Relaxed structures from a DFT study of interstitial H in a stack of amorphous Al2O3 between TiN(001) electrodes with 5.2 more O per nm²

They can include metastable forms and reference structures, such as a clean host or a free molecule. Learned potentials proposed many of the starting structures, and made any amorphous part.

A periodic cell (Al68HN65O114Ti65), relaxed in r2SCAN:
313
Lattice="10.79 0 0 0 10.79 0 0.1492 -0.0123 27.499" pbc="T T T"
Ti 8.82 4.157 0.018
N 0.966 0.542 0.139
N 9.304 2.178 0.135
N 2.663 2.98 0.147
N 6.796 3.822 0.14
N 0.165 4.61 0.107
Ti 2.307 5.03 0.076
N 4.319 5.465 0.093
N 8.478 6.353 0.116
Ti 10.616 6.85 0.089
Ti 8.06 8.484 0.067
N 7.622 10.462 0.146
N 5.145 1.319 0.152
N 1.831 7.158 0.238
N 5.937 7.957 0.195
N 10.113 8.843 0.186
N 3.489 9.616 0.205
N 8.87 4.236 2.137
N 9.702 0.103 2.207
Ti 0.975 0.537 2.233
N 3.068 0.917 2.211
Ti 5.141 1.344 2.211
N 7.212 1.749 2.203
Ti 9.293 2.138 2.218
N 0.58 2.578 2.188
Ti 2.683 2.972 2.226
N 4.725 3.401 2.23
Ti 6.767 3.797 2.217
Ti 0.171 4.608 2.199
N 2.242 5.058 2.188
Ti 4.326 5.466 2.241
N 6.382 5.897 2.164
Ti 8.445 6.322 2.198
N 10.539 6.736 2.19
N 3.897 7.554 2.227
Ti 5.922 7.978 2.224
N 8.037 8.403 2.183
N 1.409 9.239 2.224
Ti 3.484 9.642 2.239
N 5.552 10.053 2.214
Ti 7.624 10.49 2.238
Ti 1.86 7.163 2.258
Ti 10.127 8.863 2.264
Ti 9.705 0.098 4.343
N 0.989 0.506 4.33
N 5.142 1.332 4.327
N 9.29 2.164 4.322
N 2.651 2.993 4.33
N 6.797 3.823 4.33
Ti 8.874 4.245 4.316
N 0.159 4.656 4.318
Ti 2.231 5.068 4.315
N 4.31 5.48 4.348
Ti 6.386 5.892 4.32
N 8.459 6.316 4.317
Ti 10.53 6.729 4.3
N 1.818 7.145 4.35
N 5.968 7.973 4.333
Ti 8.042 8.391 4.315
Ti 1.402 9.219 4.338
N 3.478 9.632 4.338
N 7.631 10.468 4.338
Ti 3.07 0.915 4.356
Ti 7.213 1.751 4.351
Ti 0.579 2.584 4.357
Ti 4.727 3.404 4.368
Ti 3.891 7.558 4.372
N 10.118 8.811 4.352
Ti 5.555 10.05 4.356
Ti 0.985 0.481 6.434
Ti 5.142 1.317 6.427
Ti 9.307 2.148 6.432
Ti 2.638 2.993 6.432
Ti 0.153 4.685 6.422
Ti 8.483 6.348 6.423
Ti 5.989 7.979 6.426
Ti 3.468 9.624 6.427
Ti 7.656 10.451 6.432
N 9.712 0.086 6.483
N 3.062 0.913 6.49
N 7.222 1.742 6.481
N 0.575 2.587 6.492
N 4.72 3.405 6.497
Ti 6.803 3.832 6.451
N 8.879 4.245 6.478
N 2.223 5.07 6.485
Ti 4.295 5.489 6.466
N 6.39 5.903 6.477
N 10.523 6.734 6.451
Ti 1.775 7.148 6.458
N 3.893 7.558 6.5
N 8.047 8.396 6.496
Ti 10.115 8.801 6.463
N 1.398 9.215 6.476
N 5.559 10.044 6.486
N 1.022 0.504 8.495
N 5.128 1.322 8.488
N 9.31 2.16 8.484
N 2.644 2.978 8.514
N 6.809 3.817 8.505
N 4.308 5.494 8.524
N 8.444 6.341 8.503
N 1.781 7.134 8.49
N 5.99 7.974 8.511
N 10.096 8.808 8.538
N 3.481 9.622 8.502
Ti 4.659 3.335 8.643
Ti 8.903 4.235 8.64
N 0.137 4.685 8.565
N 7.653 10.465 8.555
Ti 3.06 0.877 8.684
Ti 7.24 1.692 8.651
Ti 0.597 2.575 8.666
Ti 2.155 5.109 8.748
Ti 6.455 5.952 8.679
Ti 3.915 7.597 8.652
Ti 5.535 10.044 8.712
Ti 9.786 0.104 8.83
Ti 8.003 8.441 8.818
Ti 1.41 9.185 8.815
Ti 10.435 6.766 8.973
O 7.145 1.939 10.461
O 4.838 3.615 10.503
O 8.636 4.139 10.541
O 2.489 5.181 10.522
O 6.281 5.609 10.491
O 3.921 7.321 10.534
O 1.57 9.003 10.53
O 5.482 9.973 10.548
O 10.048 0.157 10.569
O 3.131 0.936 10.614
O 0.562 2.619 10.604
Al 4.399 5.534 10.748
O 10.122 6.877 10.699
Al 6.754 3.8 10.787
O 7.857 8.489 10.791
H 8.645 10.699 11.183
Al 9.984 3.459 11.487
Al 1.984 1.94 11.591
Al 2.647 8.099 11.568
Al 4.378 0.167 11.761
Al 9.215 7.911 11.824
Al 6.721 9.549 11.871
O 8.256 10.656 12.1
Al 7.258 1.546 12.217
O 2.675 3.387 12.262
Al 1.901 5.003 12.285
Al 10.321 0.028 12.39
O 9.041 2.253 12.427
O 3.591 9.395 12.365
O 6.374 3.142 12.492
O 0.151 4.545 12.472
O 4.466 5.262 12.5
O 10.42 9.049 12.514
O 6.026 0.286 12.583
O 1.973 6.8 12.551
O 1.124 0.875 12.7
Al 4.492 3.35 12.689
O 4.072 1.513 12.953
O 6.023 8.531 13.217
O 8.602 7.775 13.512
Al 4.376 8.767 13.818
O 10.031 0.49 14.17
Al 9.275 2.468 14.168
Al 10.404 8.318 14.165
O 8.947 4.248 14.309
O 1.915 4.948 14.311
Al 4.829 5.653 14.252
Al 10.781 4.636 14.354
O 10.698 6.539 14.444
Al 1.949 6.857 14.437
O 3.826 7.183 14.395
O 1.457 8.633 14.406
Al 0.998 1.274 14.496
O 4.429 3.889 14.493
O 6.554 6.112 14.502
Al 7.109 7.947 14.518
O 0.152 2.812 14.586
Al 4.049 1.07 14.675
O 2.592 2.023 14.914
O 3.832 10.08 14.922
O 8.02 1.579 15.017
Al 2.832 3.718 15.264
Al 7.817 5.14 15.276
O 7.426 9.702 15.284
Al 8.887 10.683 15.412
Al 2.257 9.542 15.65
O 9.882 9.073 15.692
O 1.32 0.192 15.894
O 5.223 1.488 15.924
Al 6.776 2.261 15.988
O 1.521 6.843 16.209
O 6.082 7.966 16.172
O 6.97 3.964 16.266
O 10.71 4.704 16.349
O 8.685 6.332 16.307
Al 10.54 6.445 16.279
O 4.358 5.541 16.515
O 2.36 3.706 17.015
Al 6.901 9.36 16.952
O 8.911 0.107 17.245
Al 5.454 6.68 17.161
O 2.792 8.82 17.195
Al 0.623 3.639 17.517
Al 9.803 9.236 17.488
Al 1.321 0.698 17.65
O 10.811 1.97 17.563
O 6.978 1.893 17.741
O 3.282 0.871 17.81
Al 5.098 1.422 17.819
Al 1.718 7.436 17.82
O 10.515 7.463 17.849
Al 3.614 4.694 17.895
O 8.138 8.511 17.936
Al 8.279 6.736 17.995
O 0.565 9.886 18.028
O 5.659 10.205 17.961
Al 6.862 3.845 18.144
O 6.738 5.859 18.12
O 4.873 3.331 18.169
Al 4.139 9.25 18.204
Al 9.006 1.68 18.272
O 8.723 3.538 18.366
O 2.353 5.899 18.494
O 4.729 7.595 18.495
O 0.379 3.968 19.323
O 1.471 0.72 19.55
O 9.18 6.159 19.468
Al 3.203 1.02 19.61
O 1.432 7.863 19.631
O 5.031 1.263 19.741
Al 9.451 4.403 19.695
O 4.319 5.271 19.781
Al 0.939 9.791 19.786
O 3.734 9.902 19.811
O 6.621 3.79 19.902
Al 10.442 7.422 19.897
O 9.2 1.233 20.034
Al 4.856 3.359 20.139
Al 5.274 6.894 20.099
O 9.986 9.208 20.065
O 3.064 2.771 20.177
Al 2.755 6.285 20.177
Al 5.643 10.308 20.257
O 6.207 8.525 20.378
Al 1.529 3.478 20.629
Al 8.829 10.338 21.007
O 3.751 7.467 21.087
O 7.098 0.161 21.187
O 1.86 5.144 21.207
O 8.908 3.892 21.317
O 6.543 6.202 21.263
O 1.663 9.781 21.423
Al 6.906 4.388 21.532
Al 9.638 2.119 21.648
O 10.64 6.856 21.639
Al 3.384 9.171 21.619
Al 6.972 7.852 21.812
O 0.557 2.672 21.853
O 5.339 3.463 21.923
O 4.89 10.101 21.938
O 8.49 8.697 22.029
O 9.897 0.325 22.242
Al 0.933 5.763 22.539
Al 6.032 0.404 22.693
Al 0.664 10.448 22.738
Al 9.747 7.796 22.871
O 7.285 4.636 23.279
O 4.718 1.377 23.439
O 9.03 2.446 23.397
O 1.63 0.921 23.524
Al 4.497 3.327 23.538
O 2.755 3.519 23.452
O 6.415 7.741 23.51
O 0.23 8.87 23.494
O 3.033 9.434 23.476
Al 1.24 2.713 23.621
Al 9.009 4.32 23.644
O 0.136 4.571 23.61
O 2.003 6.721 23.57
O 9.011 6.451 23.726
O 4.683 5.29 23.798
O 7.334 10.632 23.804
Al 3.299 0.378 23.99
Al 6.282 5.953 23.974
Al 1.828 8.369 24.227
Al 8.527 1.079 24.445
Al 3.24 5.86 24.565
Al 6.952 9.05 24.637
O 0.687 2.873 25.438
O 4.869 3.315 25.403
O 9.715 0.254 25.461
O 9.196 4.523 25.523
Al 0.333 4.759 25.505
Al 8.748 6.475 25.517
O 3.768 7.298 25.511
O 7.445 1.82 25.612
O 6.905 6.019 25.62
O 8.23 8.294 25.618
O 5.67 9.716 25.614
O 3.251 0.761 25.673
O 2.136 5.087 25.696
O 10.628 6.554 25.754
O 1.572 9.1 25.752
Ti 4.887 3.362 27.111
Ti 9.855 0.102 27.217
Ti 7.33 1.719 27.338
Ti 0.747 2.511 27.27
Ti 3.985 7.541 27.259
Ti 3.235 0.906 27.382
Ti 5.65 9.997 27.351
Ti 6.476 5.904 27.473
Ti 1.559 9.258 27.466

A periodic cell (Al68HN65O114Ti65), relaxed in r2SCAN:
313
Lattice="10.79 0 0 0 10.79 0 0.1492 -0.0123 27.499" pbc="T T T"
Ti 8.819 4.149 0.008
N 0.963 0.538 0.138
N 5.142 1.314 0.149
N 9.302 2.175 0.14
N 2.659 2.975 0.146
N 6.796 3.817 0.141
N 0.161 4.602 0.108
Ti 2.303 5.024 0.073
N 4.315 5.461 0.093
N 8.474 6.348 0.115
Ti 10.611 6.847 0.087
Ti 8.057 8.478 0.063
N 7.62 10.459 0.144
N 1.827 7.154 0.235
N 5.934 7.951 0.19
N 10.112 8.839 0.182
N 3.486 9.611 0.201
N 8.866 4.231 2.14
N 9.699 0.099 2.206
Ti 0.969 0.534 2.229
N 3.062 0.912 2.209
Ti 5.141 1.337 2.21
N 7.208 1.744 2.204
Ti 9.291 2.134 2.229
N 0.577 2.573 2.194
Ti 2.674 2.968 2.227
N 4.723 3.396 2.229
Ti 6.768 3.789 2.213
Ti 0.163 4.599 2.197
N 2.238 5.052 2.186
Ti 4.327 5.462 2.238
N 6.38 5.891 2.161
Ti 8.438 6.313 2.197
N 10.535 6.729 2.188
N 3.893 7.548 2.22
Ti 5.914 7.976 2.219
N 8.035 8.398 2.177
N 1.405 9.234 2.221
Ti 3.475 9.634 2.232
N 5.549 10.047 2.207
Ti 7.624 10.488 2.232
Ti 1.862 7.154 2.254
Ti 10.127 8.861 2.261
Ti 9.699 0.083 4.341
N 0.985 0.5 4.332
N 5.136 1.324 4.32
N 9.286 2.157 4.348
N 2.649 2.986 4.327
N 6.794 3.817 4.33
Ti 8.874 4.243 4.327
N 0.156 4.65 4.321
Ti 2.224 5.059 4.313
N 4.305 5.473 4.34
Ti 6.384 5.882 4.316
N 8.456 6.311 4.311
Ti 10.528 6.727 4.299
N 1.814 7.14 4.345
N 5.965 7.965 4.327
Ti 8.042 8.383 4.305
N 10.115 8.804 4.348
Ti 1.394 9.217 4.335
N 3.476 9.626 4.333
Ti 5.554 10.044 4.343
N 7.627 10.46 4.336
Ti 3.072 0.909 4.354
Ti 7.202 1.744 4.354
Ti 0.58 2.575 4.366
Ti 4.719 3.396 4.367
Ti 3.886 7.553 4.365
Ti 0.98 0.478 6.444
Ti 5.136 1.299 6.406
Ti 9.292 2.127 6.42
Ti 2.633 2.992 6.417
Ti 0.15 4.679 6.433
Ti 4.294 5.492 6.448
Ti 8.473 6.347 6.402
N 10.52 6.732 6.442
Ti 1.78 7.14 6.449
Ti 5.98 7.974 6.416
Ti 3.467 9.608 6.423
Ti 7.647 10.433 6.439
N 9.705 0.078 6.478
N 3.06 0.905 6.485
N 7.212 1.731 6.489
N 0.569 2.578 6.51
N 4.716 3.399 6.49
Ti 6.8 3.827 6.461
N 8.876 4.242 6.492
N 2.221 5.065 6.48
N 6.386 5.897 6.47
N 3.89 7.551 6.495
N 8.043 8.385 6.478
Ti 10.113 8.797 6.451
N 1.396 9.209 6.47
N 5.552 10.031 6.466
N 1.03 0.495 8.494
N 5.125 1.302 8.497
N 9.317 2.146 8.549
N 2.646 2.977 8.521
N 6.804 3.816 8.497
N 4.311 5.489 8.52
N 8.444 6.344 8.517
N 1.79 7.132 8.488
N 5.985 7.959 8.507
N 10.098 8.799 8.539
N 3.482 9.606 8.497
N 7.624 10.444 8.534
Ti 7.098 1.647 8.638
Ti 4.647 3.361 8.643
Ti 8.896 4.358 8.626
N 0.139 4.7 8.559
Ti 3.083 0.869 8.691
Ti 0.691 2.561 8.67
Ti 6.431 5.941 8.685
Ti 3.905 7.58 8.662
Ti 2.158 5.118 8.757
Ti 1.431 9.186 8.815
Ti 5.537 10 8.754
Ti 9.78 0.004 8.864
Ti 7.994 8.408 8.875
Ti 10.456 6.788 8.99
H 9.148 2.108 9.559
O 7.205 1.937 10.44
O 10 0.167 10.544
O 4.844 3.607 10.497
O 8.664 4.128 10.525
O 2.5 5.178 10.525
O 6.285 5.596 10.496
O 3.922 7.312 10.536
O 1.58 8.991 10.523
O 5.494 9.925 10.544
O 3.12 0.926 10.611
O 0.559 2.638 10.588
O 10.129 6.905 10.707
Al 6.767 3.777 10.8
Al 4.407 5.526 10.772
O 7.881 8.517 10.794
Al 10.017 3.504 11.515
Al 1.964 1.914 11.619
Al 2.649 8.102 11.581
Al 4.368 0.155 11.755
Al 9.24 7.963 11.843
Al 6.838 9.639 11.934
Al 7.34 1.486 12.218
O 2.68 3.373 12.254
Al 1.937 5.003 12.309
Al 10.102 0.077 12.389
O 9.103 2.27 12.426
O 3.593 9.39 12.367
O 8.272 10.674 12.358
O 5.992 0.34 12.489
O 6.394 3.109 12.478
O 0.18 4.583 12.481
O 4.461 5.242 12.515
O 10.434 9.091 12.527
O 1.988 6.801 12.556
O 1.033 0.889 12.685
Al 4.504 3.318 12.701
O 4.034 1.49 12.961
O 6.05 8.581 13.226
O 8.616 7.773 13.518
Al 4.399 8.77 13.815
O 10.033 0.556 14.241
Al 9.299 2.464 14.189
Al 10.421 8.344 14.163
O 8.957 4.256 14.308
O 1.938 4.957 14.315
Al 4.831 5.644 14.279
Al 10.789 4.654 14.363
O 10.712 6.554 14.448
Al 1.961 6.865 14.444
O 3.842 7.186 14.393
O 1.472 8.635 14.412
Al 0.978 1.269 14.486
O 4.435 3.869 14.502
O 6.556 6.12 14.5
Al 7.121 7.963 14.52
O 0.178 2.844 14.599
Al 4.036 1.062 14.686
O 2.581 2.013 14.915
O 3.846 10.072 14.928
O 7.999 1.611 15.018
Al 2.825 3.703 15.259
Al 7.824 5.151 15.27
O 7.411 9.712 15.308
Al 8.855 10.708 15.405
O 9.876 9.089 15.685
Al 2.269 9.545 15.652
O 1.333 0.191 15.898
O 5.212 1.492 15.931
Al 6.757 2.285 15.984
O 1.532 6.845 16.215
O 6.09 7.967 16.187
O 6.967 3.987 16.271
O 8.686 6.344 16.309
Al 10.544 6.463 16.279
O 10.71 4.723 16.358
O 4.367 5.545 16.506
O 2.359 3.708 17.011
Al 6.903 9.363 16.97
O 8.898 0.117 17.248
Al 5.458 6.683 17.167
O 2.79 8.828 17.205
Al 0.621 3.643 17.511
Al 9.801 9.252 17.472
Al 1.321 0.702 17.646
O 10.811 1.975 17.564
O 6.967 1.91 17.74
O 3.285 0.875 17.815
Al 5.096 1.433 17.822
Al 1.723 7.439 17.824
O 10.522 7.476 17.849
Al 3.612 4.697 17.885
O 8.146 8.519 17.949
Al 8.28 6.744 17.996
O 0.554 9.899 18.036
O 5.665 10.204 17.99
Al 6.865 3.852 18.146
O 6.738 5.868 18.137
O 4.868 3.342 18.173
Al 4.138 9.252 18.21
Al 9.007 1.684 18.27
O 8.724 3.542 18.37
O 2.359 5.901 18.497
O 4.722 7.594 18.499
O 0.38 3.973 19.321
O 9.185 6.165 19.467
O 1.472 0.727 19.553
Al 3.203 1.025 19.613
O 1.437 7.867 19.633
O 5.03 1.271 19.746
Al 9.454 4.411 19.695
O 4.323 5.275 19.79
Al 0.94 9.798 19.788
O 3.733 9.906 19.815
O 6.622 3.792 19.904
Al 10.445 7.43 19.892
O 9.203 1.24 20.037
Al 4.854 3.364 20.137
Al 5.279 6.893 20.098
O 9.993 9.212 20.087
O 3.065 2.775 20.182
Al 2.761 6.286 20.178
Al 5.646 10.311 20.244
O 6.208 8.525 20.377
Al 1.528 3.481 20.622
Al 8.831 10.342 21.008
O 3.754 7.469 21.091
O 7.1 0.164 21.183
O 1.862 5.145 21.207
O 8.915 3.903 21.324
O 6.544 6.204 21.273
O 1.667 9.787 21.425
Al 6.903 4.391 21.532
Al 9.64 2.123 21.645
O 10.639 6.857 21.637
Al 3.388 9.174 21.613
Al 6.968 7.857 21.813
O 0.561 2.676 21.853
O 5.34 3.463 21.924
O 4.894 10.103 21.934
O 8.485 8.703 22.039
O 9.894 0.331 22.25
Al 0.931 5.765 22.533
Al 6.032 0.409 22.683
Al 0.663 10.451 22.735
Al 9.747 7.798 22.866
O 7.284 4.634 23.281
O 4.719 1.379 23.439
O 9.032 2.45 23.395
O 1.632 0.924 23.523
Al 4.5 3.326 23.536
O 2.757 3.527 23.465
O 6.412 7.742 23.512
O 0.229 8.873 23.493
O 3.038 9.434 23.476
Al 1.242 2.715 23.615
Al 9.011 4.323 23.628
O 0.137 4.571 23.61
O 2 6.719 23.57
O 9.014 6.449 23.723
O 4.685 5.286 23.798
O 7.332 10.637 23.802
Al 3.302 0.376 23.985
Al 6.281 5.955 23.967
Al 1.828 8.369 24.217
Al 8.53 1.079 24.436
Al 3.235 5.849 24.556
Al 6.952 9.053 24.631
O 0.685 2.87 25.437
O 4.869 3.313 25.405
O 9.714 0.254 25.461
O 9.194 4.519 25.522
Al 0.33 4.757 25.5
Al 8.747 6.473 25.511
O 3.77 7.285 25.51
O 7.45 1.818 25.611
O 6.904 6.015 25.617
O 8.228 8.292 25.616
O 5.671 9.715 25.613
O 3.249 0.757 25.67
O 2.132 5.085 25.697
O 1.573 9.09 25.748
O 10.624 6.55 25.755
Ti 4.884 3.358 27.112
Ti 9.852 0.098 27.215
Ti 7.328 1.715 27.334
Ti 0.746 2.508 27.265
Ti 3.983 7.533 27.253
Ti 5.647 9.993 27.348
Ti 3.234 0.903 27.379
Ti 6.476 5.901 27.466
Ti 1.555 9.253 27.46

A periodic cell (Al68HN65O114Ti65), relaxed in r2SCAN:
313
Lattice="10.79 0 0 0 10.79 0 0.1492 -0.0123 27.499" pbc="T T T"
Ti 8.818 4.156 0.011
N 0.965 0.539 0.14
N 5.144 1.316 0.149
N 9.305 2.175 0.135
N 2.662 2.977 0.146
N 6.796 3.819 0.138
N 0.164 4.607 0.105
Ti 2.306 5.027 0.072
N 4.318 5.463 0.092
N 8.477 6.349 0.113
Ti 10.616 6.845 0.086
Ti 8.058 8.479 0.065
N 7.623 10.46 0.144
N 1.831 7.155 0.236
N 5.937 7.953 0.192
N 10.113 8.84 0.187
N 3.489 9.613 0.203
N 8.869 4.232 2.134
N 9.702 0.1 2.216
Ti 0.975 0.534 2.232
N 3.067 0.914 2.21
Ti 5.141 1.341 2.21
N 7.212 1.746 2.2
Ti 9.293 2.134 2.216
N 0.579 2.574 2.187
Ti 2.682 2.97 2.224
N 4.724 3.398 2.228
Ti 6.766 3.795 2.214
Ti 0.17 4.606 2.197
N 2.242 5.055 2.186
Ti 4.326 5.462 2.239
N 6.381 5.894 2.162
Ti 8.444 6.32 2.195
N 10.539 6.733 2.187
N 3.896 7.55 2.226
Ti 5.922 7.974 2.221
N 8.038 8.4 2.18
N 1.408 9.235 2.223
Ti 3.484 9.639 2.237
N 5.552 10.05 2.209
Ti 7.622 10.485 2.235
Ti 1.861 7.159 2.255
Ti 10.126 8.86 2.262
N 0.991 0.503 4.326
N 5.141 1.328 4.326
Ti 7.209 1.748 4.345
N 9.29 2.164 4.316
N 2.651 2.989 4.33
N 6.796 3.82 4.327
Ti 8.872 4.243 4.313
N 0.159 4.653 4.317
Ti 2.234 5.065 4.314
N 4.31 5.476 4.347
Ti 6.383 5.887 4.319
N 8.458 6.312 4.315
Ti 10.531 6.724 4.297
N 1.818 7.141 4.348
N 5.968 7.97 4.332
Ti 8.039 8.384 4.307
N 10.118 8.805 4.345
Ti 1.407 9.213 4.337
N 3.479 9.628 4.338
Ti 5.554 10.045 4.35
N 7.628 10.464 4.332
Ti 9.704 0.096 4.365
Ti 3.07 0.911 4.356
Ti 0.579 2.583 4.353
Ti 4.726 3.402 4.365
Ti 3.892 7.553 4.369
Ti 1 0.48 6.426
Ti 5.139 1.313 6.428
Ti 9.301 2.168 6.42
Ti 2.636 2.991 6.434
Ti 6.8 3.824 6.449
Ti 0.155 4.683 6.421
Ti 8.479 6.341 6.423
N 10.524 6.728 6.448
Ti 5.994 7.976 6.426
Ti 10.114 8.776 6.448
Ti 3.475 9.619 6.43
Ti 7.636 10.445 6.427
N 9.712 0.083 6.49
N 3.063 0.909 6.492
N 7.219 1.74 6.476
N 0.576 2.585 6.488
N 4.719 3.402 6.497
N 8.877 4.245 6.475
N 2.224 5.067 6.484
Ti 4.296 5.486 6.468
N 6.389 5.899 6.477
Ti 1.777 7.145 6.459
N 3.894 7.553 6.5
N 8.045 8.39 6.481
N 1.399 9.211 6.472
N 5.558 10.039 6.48
N 1.006 0.494 8.508
N 5.129 1.32 8.493
N 9.307 2.167 8.469
N 2.643 2.975 8.513
N 6.81 3.807 8.504
N 4.311 5.49 8.527
N 8.444 6.341 8.504
N 1.781 7.131 8.488
N 5.996 7.969 8.514
N 10.093 8.803 8.522
N 3.483 9.617 8.504
N 7.648 10.46 8.538
Ti 9.77 0.101 8.623
Ti 8.904 4.225 8.645
N 0.137 4.683 8.567
Ti 3.055 0.874 8.688
Ti 7.231 1.697 8.67
Ti 0.593 2.57 8.688
Ti 4.662 3.333 8.653
Ti 6.457 5.947 8.687
Ti 3.913 7.594 8.66
Ti 5.543 10.038 8.74
Ti 2.157 5.103 8.753
Ti 1.402 9.184 8.816
Ti 8.005 8.441 8.859
Ti 10.433 6.767 8.975
O 9.905 0.169 10.541
O 7.179 1.924 10.472
O 4.845 3.604 10.509
O 8.645 4.131 10.546
O 2.493 5.18 10.523
O 6.286 5.597 10.495
O 3.916 7.318 10.534
O 1.558 9.002 10.527
O 3.117 0.922 10.61
O 0.564 2.61 10.603
O 5.514 9.966 10.553
O 10.123 6.903 10.698
H 8.953 0.041 10.788
Al 6.766 3.784 10.817
Al 4.403 5.531 10.755
O 7.887 8.531 10.795
Al 9.998 3.462 11.499
Al 1.983 1.916 11.627
Al 2.638 8.104 11.57
Al 4.375 0.157 11.751
Al 9.236 7.949 11.84
Al 6.809 9.625 11.935
Al 7.306 1.502 12.252
O 2.671 3.388 12.258
Al 1.907 5.006 12.292
O 8.27 10.681 12.294
Al 10.156 0.076 12.439
O 9.088 2.254 12.447
O 3.59 9.391 12.357
O 6.385 3.118 12.501
O 0.158 4.56 12.471
O 4.469 5.253 12.503
O 10.425 9.089 12.534
O 5.988 0.321 12.563
O 1.972 6.803 12.55
O 1.044 0.885 12.695
Al 4.493 3.337 12.688
O 4.02 1.502 12.938
O 6.043 8.561 13.224
O 8.611 7.775 13.518
Al 4.39 8.769 13.808
O 10.034 0.538 14.249
Al 9.29 2.472 14.2
Al 10.412 8.336 14.171
O 8.951 4.255 14.316
O 1.921 4.957 14.309
Al 4.829 5.649 14.26
Al 10.782 4.65 14.356
O 10.703 6.55 14.447
Al 1.954 6.862 14.44
O 3.833 7.185 14.388
O 1.463 8.634 14.414
Al 0.984 1.274 14.501
O 4.426 3.88 14.492
O 6.554 6.117 14.5
Al 7.115 7.955 14.522
O 0.17 2.838 14.604
Al 4.041 1.065 14.667
O 2.586 2.018 14.907
O 3.839 10.076 14.916
O 7.999 1.599 15.02
Al 2.821 3.711 15.255
Al 7.817 5.148 15.276
O 7.413 9.707 15.306
Al 8.86 10.698 15.425
O 9.874 9.082 15.695
Al 2.268 9.545 15.65
O 1.335 0.192 15.901
O 5.208 1.492 15.922
Al 6.754 2.278 15.985
O 1.526 6.842 16.212
O 6.085 7.961 16.183
O 6.962 3.979 16.27
O 8.682 6.342 16.309
Al 10.54 6.457 16.281
O 10.705 4.717 16.358
O 4.358 5.542 16.51
O 2.355 3.706 17.007
Al 6.896 9.355 16.967
Al 5.452 6.678 17.166
O 2.792 8.823 17.2
O 8.9 0.112 17.258
Al 0.619 3.641 17.512
Al 9.801 9.244 17.487
O 10.809 1.971 17.564
Al 1.322 0.7 17.651
O 6.962 1.903 17.738
O 3.28 0.875 17.816
Al 5.09 1.427 17.819
Al 1.721 7.436 17.821
Al 3.608 4.693 17.887
O 10.519 7.471 17.851
O 8.14 8.514 17.948
Al 8.274 6.739 17.997
O 0.56 9.893 18.033
O 5.657 10.203 17.977
Al 6.859 3.846 18.145
O 6.734 5.861 18.131
O 4.865 3.337 18.172
Al 4.135 9.248 18.21
Al 9.007 1.682 18.274
O 8.719 3.537 18.368
O 2.353 5.897 18.495
O 4.722 7.592 18.5
O 0.377 3.968 19.32
O 9.182 6.16 19.466
O 1.469 0.724 19.555
Al 3.201 1.023 19.614
O 1.435 7.864 19.631
O 5.028 1.266 19.744
Al 9.45 4.406 19.693
O 4.319 5.273 19.787
Al 0.94 9.794 19.788
O 3.73 9.903 19.815
O 6.618 3.789 19.903
Al 10.443 7.425 19.892
O 9.201 1.237 20.037
Al 4.851 3.364 20.138
Al 5.274 6.891 20.101
O 9.989 9.209 20.074
O 3.062 2.774 20.181
Al 2.756 6.285 20.177
Al 5.642 10.31 20.251
O 6.204 8.525 20.378
Al 1.526 3.479 20.624
Al 8.829 10.34 21.007
O 3.751 7.467 21.09
O 7.098 0.162 21.184
O 1.858 5.144 21.206
O 8.909 3.897 21.319
O 6.543 6.202 21.269
O 1.663 9.782 21.425
Al 6.903 4.388 21.532
Al 9.638 2.121 21.646
O 10.638 6.857 21.636
Al 3.384 9.171 21.617
Al 6.969 7.854 21.812
O 0.558 2.674 21.853
O 5.338 3.463 21.924
O 4.889 10.103 21.936
O 8.487 8.7 22.032
O 9.894 0.327 22.246
Al 0.93 5.765 22.535
Al 6.031 0.406 22.687
Al 0.663 10.449 22.737
Al 9.746 7.797 22.866
O 7.284 4.634 23.279
O 4.717 1.378 23.438
O 9.03 2.448 23.395
O 1.631 0.922 23.522
Al 4.498 3.327 23.537
O 2.755 3.524 23.459
O 6.412 7.742 23.51
O 0.228 8.871 23.493
O 3.034 9.433 23.477
Al 1.241 2.713 23.617
Al 9.009 4.321 23.635
O 0.136 4.571 23.609
O 2.001 6.72 23.569
O 9.011 6.45 23.723
O 4.684 5.288 23.797
O 7.332 10.634 23.802
Al 3.3 0.376 23.986
Al 6.282 5.954 23.968
Al 1.826 8.368 24.222
Al 8.527 1.079 24.438
Al 3.237 5.854 24.558
Al 6.952 9.052 24.633
O 0.687 2.871 25.437
O 4.87 3.314 25.403
O 9.716 0.252 25.456
O 9.195 4.521 25.521
Al 0.332 4.757 25.501
Al 8.748 6.475 25.512
O 3.769 7.29 25.51
O 7.449 1.818 25.612
O 6.904 6.017 25.617
O 8.229 8.293 25.616
O 5.671 9.714 25.614
O 3.249 0.758 25.67
O 2.135 5.086 25.695
O 10.627 6.552 25.752
O 1.571 9.094 25.751
Ti 4.887 3.359 27.11
Ti 9.855 0.099 27.209
Ti 7.331 1.715 27.337
Ti 0.746 2.51 27.269
Ti 3.986 7.537 27.254
Ti 5.649 9.994 27.349
Ti 3.235 0.903 27.379
Ti 6.476 5.901 27.467
Ti 1.559 9.255 27.464
